Relaxed structures: I-4 Ni3P(110) on I41md NbP(001)

4 cells of Ni3P(110) on 10 of NbP(001), with [1-1-1] along [010]; the film is strained by +4.6% and −1.6% in the plane and −1.3% along its normal. The learned potential PET-MAD placed the film on the substrate, for up to three pairs of terminations. DFT then relaxed up to 6 Å on each side of the interface, with the rest of the substrate held and the rest of the film rigid, and the same atoms of each slab alone.

The strained slab of I-4 Ni3P(110) alone (96 Ni and 32 P atoms), relaxed in r2SCAN+rVV10:
128
Lattice="6.6686 0 0 0 16.6715 0 0 0 24" pbc="T T F"
Ni 6.285 2.965 6.684
Ni 4.619 7.133 6.683
Ni 2.952 11.3 6.683
Ni 1.284 15.469 6.684
Ni 3.123 0.577 6.753
P 1.039 1.082 6.828
Ni 1.457 4.745 6.753
P 6.041 5.25 6.828
Ni 6.459 8.913 6.753
P 4.374 9.418 6.828
Ni 4.791 13.081 6.753
P 2.706 13.586 6.828
Ni 5.691 0.287 6.949
Ni 4.024 4.455 6.949
Ni 2.358 8.622 6.948
Ni 0.69 12.79 6.949
P 4.354 2.221 7.244
P 2.688 6.388 7.244
P 1.021 10.556 7.245
P 6.021 14.724 7.245
Ni 2.213 2.726 7.678
Ni 0.546 6.894 7.678
Ni 5.548 11.062 7.678
Ni 3.88 15.23 7.678
Ni 6.596 1.736 8.692
Ni 4.929 5.904 8.692
Ni 3.26 10.072 8.692
Ni 1.593 14.24 8.692
Ni 1.873 0.033 8.799
Ni 0.205 4.201 8.799
Ni 5.206 8.369 8.797
Ni 3.538 12.537 8.797
Ni 4.157 0.854 9.057
Ni 2.49 5.021 9.057
Ni 0.822 9.189 9.057
Ni 5.823 13.357 9.057
Ni 4.422 3.362 9.185
Ni 2.754 7.53 9.186
Ni 1.086 11.698 9.186
Ni 6.089 15.866 9.186
Ni 1.977 2.579 10.103
Ni 0.31 6.747 10.103
Ni 5.311 10.914 10.103
Ni 3.644 15.082 10.103
P 0.665 0.758 10.42
P 5.666 4.926 10.42
P 3.998 9.094 10.42
P 2.331 13.262 10.42
P 3.945 2.11 10.932
Ni 6.147 2.68 10.947
P 2.277 6.278 10.933
Ni 4.48 6.847 10.947
P 0.61 10.446 10.933
Ni 2.813 11.015 10.947
P 5.611 14.614 10.933
Ni 1.146 15.184 10.947
Ni 5.263 0.258 11.308
Ni 2.686 0.378 11.317
Ni 3.596 4.425 11.308
Ni 1.018 4.546 11.317
Ni 1.929 8.593 11.308
Ni 6.019 8.714 11.317
Ni 0.261 12.762 11.309
Ni 4.352 12.882 11.317
Ni 0.581 0.94 12.625
Ni 5.582 5.108 12.625
Ni 3.915 9.276 12.625
Ni 2.248 13.444 12.625
Ni 2.448 2.652 12.711
Ni 0.781 6.82 12.711
Ni 5.783 10.988 12.711
Ni 4.115 15.156 12.711
Ni 4.905 2.264 13.006
P 0.312 3.18 13.011
Ni 3.237 6.432 13.006
P 5.313 7.348 13.011
Ni 1.57 10.6 13.006
P 3.646 11.516 13.011
Ni 6.572 14.768 13.006
P 1.979 15.684 13.011
P 5.404 0.063 13.564
P 3.737 4.231 13.564
P 2.07 8.398 13.564
P 0.402 12.566 13.564
Ni 3.178 0.591 13.885
Ni 1.511 4.758 13.885
Ni 6.513 8.926 13.885
Ni 4.845 13.094 13.885
Ni 5.774 3.824 14.763
Ni 4.107 7.992 14.763
Ni 2.44 12.16 14.763
Ni 0.772 16.328 14.763
Ni 1.012 2.147 14.889
Ni 6.014 6.315 14.889
Ni 4.346 10.482 14.889
Ni 2.679 14.65 14.889
Ni 3.31 2.905 15.193
Ni 1.643 7.073 15.193
Ni 6.644 11.241 15.193
Ni 4.977 15.409 15.193
Ni 5.269 1.291 15.293
Ni 3.602 5.459 15.293
Ni 1.935 9.627 15.293
Ni 0.268 13.795 15.293
Ni 2.838 0.532 16.292
Ni 1.171 4.7 16.292
Ni 6.172 8.868 16.292
Ni 4.505 13.036 16.292
P 6.53 2.946 16.705
P 4.863 7.114 16.705
P 3.196 11.282 16.705
P 1.529 15.45 16.705
Ni 0.264 0.642 17.002
Ni 5.265 4.809 17.002
Ni 3.598 8.977 17.002
Ni 1.931 13.145 17.002
P 4.836 0.044 17.138
P 3.169 4.212 17.138
P 1.502 8.38 17.138
P 6.503 12.548 17.138
Ni 1.912 2.5 17.207
Ni 0.245 6.668 17.207
Ni 5.246 10.836 17.207
Ni 3.579 15.004 17.207
Ni 4.519 2.343 17.305
Ni 2.852 6.511 17.305
Ni 1.185 10.679 17.305
Ni 6.186 14.847 17.305
